Relaxed crystal structures

Y2(SeO4)3 (Pbcn), relaxed in r2SCAN:
{"group": "Pbcn", "cell": {"a": 13.148, "b": 9.622, "c": 9.68}, "sites": [["Y", "8d", 0.1186, 0.2505, 0.0382], ["Se", "4c", 0, 0.5278, 0.25], ["Se", "8d", 0.1471, 0.1005, 0.3814], ["O", "8d", 0.033, 0.1609, 0.4114], ["O", "8d", 0.0527, 0.3738, 0.867], ["O", "8d", 0.0882, 0.4309, 0.1804], ["O", "8d", 0.1479, 0.0682, 0.9], ["O", "8d", 0.1816, 0.1375, 0.2233], ["O", "8d", 0.2257, 0.1711, 0.4917]]}

CsYSe4 (P4/nbm), relaxed in r2SCAN:
{"group": "P4/nbm", "origin": 2, "cell": {"a": 6.306, "c": 9.003}, "sites": [["Cs", "2a", 0.25, 0.25, 0], ["Y", "2b", 0.25, 0.25, 0.5], ["Se", "8m", 0.1152, 0.8848, 0.3106]]}

CsYCdSe3 (Cmcm), relaxed in r2SCAN:
{"group": "Cmcm", "cell": {"a": 4.277, "b": 16.127, "c": 11.17}, "sites": [["Cs", "4c", 0, 0.2569, 0.25], ["Y", "4a", 0, 0, 0], ["Cd", "4c", 0, 0.5416, 0.25], ["Se", "4c", 0, 0.9414, 0.25], ["Se", "8f", 0, 0.3818, 0.5455]]}

YSbSe3 (P21/m), relaxed in r2SCAN:
{"group": "P2_1/m", "cell": {"a": 7.261, "b": 4.064, "c": 9.99, "beta": 90.25}, "sites": [["Y", "2e", 0.0744, 0.25, 0.1777], ["Sb", "2e", 0.4123, 0.25, 0.8001], ["Se", "2e", 0.099, 0.25, 0.6663], ["Se", "2e", 0.4201, 0.25, 0.3346], ["Se", "2e", 0.772, 0.25, 0.9925]]}

YSbSe3 (Pnma), relaxed in r2SCAN:
{"group": "Pnma", "cell": {"a": 11.655, "b": 3.938, "c": 11.669}, "sites": [["Y", "4c", 0.6817, 0.75, 0.504], ["Sb", "4c", 0.5398, 0.25, 0.2071], ["Se", "4c", 0.6305, 0.75, 0.0608], ["Se", "4c", 0.7268, 0.25, 0.3262], ["Se", "4c", 0.4619, 0.75, 0.3773]]}

YCuOSe (P4/nmm), relaxed in r2SCAN:
{"group": "P4/nmm", "origin": 2, "cell": {"a": 3.872, "c": 8.737}, "sites": [["Y", "2c", 0.25, 0.25, 0.3723], ["Cu", "2a", 0.75, 0.25, 0], ["O", "2b", 0.75, 0.25, 0.5], ["Se", "2c", 0.25, 0.25, 0.8185]]}

YCuOSe (P4/nmm), relaxed in HSEsol:
{"group": "P4/nmm", "origin": 2, "cell": {"a": 3.84, "c": 8.639}, "sites": [["Y", "2c", 0.25, 0.25, 0.3725], ["Cu", "2a", 0.75, 0.25, 0], ["O", "2b", 0.75, 0.25, 0.5], ["Se", "2c", 0.25, 0.25, 0.8171]]}

CsYSe2 (R-3m), relaxed in r2SCAN:
{"group": "R-3m", "cell": {"a": 4.245, "c": 25.081}, "sites": [["Cs", "3a", 0, 0, 0], ["Y", "3b", 0, 0, 0.5], ["Se", "6c", 0, 0, 0.2285]]}
